Relaxed structures: I4/mmm K2MgH4(001) on Pnma CaSnO3(010)

2 cells of K2MgH4(001) on 1 of CaSnO3(010), with [110] along [001]; the film is strained by +0.8% and −2.3% in the plane and +0.5% along its normal. The learned potential PET-MAD placed the film on the substrate, for up to three pairs of terminations. DFT then relaxed up to 6 Å on each side of the interface, with the rest of the substrate held and the rest of the film rigid, and the same atoms of each slab alone.

The interface (10 Ca, 24 H, 12 K, 6 Mg, 30 O and 10 Sn atoms), relaxed in r2SCAN+rVV10:
92
Lattice="5.5101 0 0 0 5.6828 0 0 0 50.4" pbc="T T F"
O 3.226 2.615 6.647
O 5.038 5.455 6.648
Ca 2.883 0.353 6.836
Ca 5.385 3.196 6.837
O 1.038 1.751 8.213
O 1.718 4.591 8.213
Sn 0.018 0.011 8.605
Sn 2.738 2.852 8.604
O 3.804 1.102 9.025
O 4.463 3.944 9.025
O 0.571 0.222 10.579
Ca 5.439 2.531 10.593
O 2.184 3.063 10.579
Ca 2.826 5.372 10.593
O 3.842 1.141 12.122
O 4.423 3.982 12.122
Sn 0 0 12.547
Sn 2.755 2.841 12.547
O 1.087 1.7 12.972
O 1.668 4.542 12.972
Ca 2.678 0.306 14.518
O 3.325 2.624 14.518
Ca 0.077 3.147 14.518
O 4.94 5.465 14.518
O 1.087 1.7 16.064
O 1.668 4.542 16.064
Sn 0 0 16.49
Sn 2.755 2.841 16.49
O 3.842 1.141 16.915
O 4.423 3.982 16.915
O 0.57 0.218 18.461
Ca 5.433 2.535 18.461
O 2.185 3.059 18.461
Ca 2.832 5.377 18.461
O 3.847 1.141 19.994
O 4.418 3.983 19.994
Sn 2.751 2.834 20.423
Sn 0.004 5.676 20.423
O 1.087 1.693 20.872
O 1.667 4.534 20.872
Ca 2.682 0.283 22.436
O 3.304 2.63 22.379
Ca 0.072 3.124 22.436
O 4.96 5.471 22.379
O 1.159 1.633 24.021
O 1.595 4.474 24.021
Sn 5.467 0.006 24.349
Sn 2.797 2.848 24.349
O 3.873 1.171 24.671
O 4.391 4.012 24.671
H 2.561 2.824 26.333
H 0.193 5.665 26.333
K 0.004 2.655 26.395
K 2.751 5.496 26.394
H 4.129 1.302 28.347
H 4.136 4.144 28.347
H 1.387 1.302 28.418
Mg 2.742 2.727 28.407
H 1.369 4.143 28.418
Mg 0.014 5.568 28.407
K 5.508 2.728 30.325
K 2.758 5.57 30.325
H 2.771 2.728 30.388
H 5.495 5.569 30.388
H 0.001 2.732 33.106
H 2.756 5.573 33.106
K 2.756 2.732 33.156
K 0.001 5.573 33.156
H 1.378 1.311 35.115
H 4.133 1.311 35.115
Mg 0.001 2.732 35.115
H 1.378 4.153 35.115
H 4.133 4.153 35.115
Mg 2.756 5.573 35.115
H 0.001 2.732 37.124
K 2.756 2.732 37.074
K 0.001 5.573 37.074
H 2.756 5.573 37.124
H 2.755 2.732 39.831
H 0 5.574 39.831
K 5.507 2.729 39.894
K 2.752 5.57 39.894
H 1.377 1.307 41.817
H 4.134 1.311 41.818
Mg 2.753 2.728 41.833
H 4.132 4.149 41.817
H 1.379 4.152 41.818
Mg 5.508 5.569 41.833
H 2.751 2.725 43.816
K 5.507 2.726 43.783
K 2.752 5.568 43.783
H 5.506 5.566 43.816

The strained slab of I4/mmm K2MgH4(001) alone (24 H, 12 K and 6 Mg atoms), relaxed in r2SCAN+rVV10:
42
Lattice="5.5101 0 0 0 5.6828 0 0 0 30.72" pbc="T T F"
H 2.757 2.728 6.635
H 0 5.569 6.635
K 0.002 2.728 6.679
K 2.756 5.569 6.678
H 1.379 1.307 8.637
H 4.134 1.308 8.638
Mg 2.756 2.728 8.634
H 1.379 4.149 8.637
H 4.134 4.149 8.638
Mg 0.001 5.57 8.634
K 0.001 2.73 10.587
H 2.756 2.729 10.635
H 0.002 5.571 10.635
K 2.756 5.571 10.587
H 0.001 2.735 13.344
H 2.756 5.576 13.344
K 2.756 2.735 13.394
K 0.001 5.576 13.394
H 1.379 1.314 15.353
H 4.134 1.314 15.353
Mg 0.001 2.735 15.353
H 1.379 4.156 15.353
H 4.134 4.156 15.353
Mg 2.756 5.576 15.353
K 2.756 2.735 17.312
K 0.001 5.576 17.312
H 0.001 2.735 17.362
H 2.756 5.576 17.362
H 2.755 2.735 20.069
K 5.507 2.732 20.132
H 0 5.577 20.069
K 2.752 5.573 20.132
H 1.377 1.31 22.054
H 4.134 1.314 22.056
Mg 2.754 2.731 22.07
H 1.379 4.155 22.056
H 4.132 4.152 22.054
Mg 5.509 5.572 22.07
K 5.508 2.729 24.021
K 2.752 5.571 24.021
H 2.751 2.728 24.054
H 5.506 5.569 24.054

The interface (10 Ca, 24 H, 12 K, 6 Mg, 30 O and 10 Sn atoms), relaxed in r2SCAN+rVV10:
92
Lattice="5.5101 0 0 0 5.6828 0 0 0 51.2" pbc="T T F"
O 3.768 1.106 6.683
O 4.495 3.949 6.682
Sn 5.419 0.029 7.094
Sn 2.847 2.871 7.093
O 1.173 1.613 7.432
O 1.582 4.454 7.433
Ca 2.654 0.288 8.965
O 3.332 2.624 9.047
Ca 0.101 3.129 8.965
O 4.933 5.465 9.048
O 1.091 1.69 10.551
O 1.663 4.531 10.552
Sn 2.755 2.835 11.006
Sn 0 5.676 11.007
O 3.842 1.141 11.43
O 4.423 3.982 11.43
O 0.57 0.218 12.975
Ca 5.433 2.535 12.975
O 2.185 3.059 12.975
Ca 2.832 5.377 12.975
O 3.842 1.141 14.521
O 4.423 3.982 14.521
Sn 0 0 14.947
Sn 2.755 2.841 14.947
O 1.087 1.7 15.372
O 1.668 4.542 15.372
Ca 2.678 0.306 16.918
O 3.325 2.624 16.918
Ca 0.077 3.147 16.918
O 4.94 5.465 16.918
O 1.087 1.7 18.464
O 1.668 4.542 18.464
Sn 0 0 18.889
Sn 2.755 2.841 18.889
O 3.842 1.141 19.315
O 4.423 3.982 19.315
Ca 5.433 2.531 20.846
Ca 2.833 5.372 20.846
O 0.576 0.225 20.853
O 2.179 3.066 20.853
O 3.818 1.121 22.393
O 4.447 3.963 22.393
Sn 0.012 0.012 22.827
Sn 2.743 2.853 22.827
O 1.057 1.733 23.241
O 1.698 4.574 23.241
Ca 2.848 0.356 24.624
Ca 5.417 3.198 24.624
O 3.241 2.625 24.777
O 5.025 5.466 24.777
H 2.679 0.23 27.098
H 0.078 3.071 27.098
K 5.475 0.262 27.23
K 2.792 3.103 27.23
H 4.131 1.677 29.136
H 4.136 4.518 29.136
Mg 2.741 0.253 29.152
H 1.381 1.676 29.168
Mg 0.016 3.095 29.152
H 1.376 4.518 29.168
K 5.508 0.255 31.106
K 2.76 3.096 31.106
H 2.76 0.255 31.152
H 5.507 3.096 31.152
H 0.001 0.256 33.89
K 2.756 0.256 33.94
K 0.001 3.098 33.94
H 2.756 3.098 33.89
Mg 0.001 0.256 35.899
H 1.379 1.677 35.899
H 4.134 1.677 35.899
Mg 2.756 3.098 35.899
H 1.379 4.518 35.899
H 4.134 4.518 35.899
H 0.001 0.256 37.908
K 2.756 0.256 37.858
K 0.001 3.098 37.858
H 2.756 3.098 37.908
H 2.755 0.256 40.615
H 0 3.098 40.615
K 5.507 0.253 40.678
K 2.752 3.094 40.678
Mg 2.754 0.252 42.616
H 1.379 1.677 42.602
H 4.132 1.673 42.6
Mg 5.509 3.094 42.616
H 1.377 4.514 42.6
H 4.134 4.518 42.602
H 2.751 0.249 44.6
K 5.508 0.251 44.567
K 2.752 3.092 44.567
H 5.506 3.09 44.6
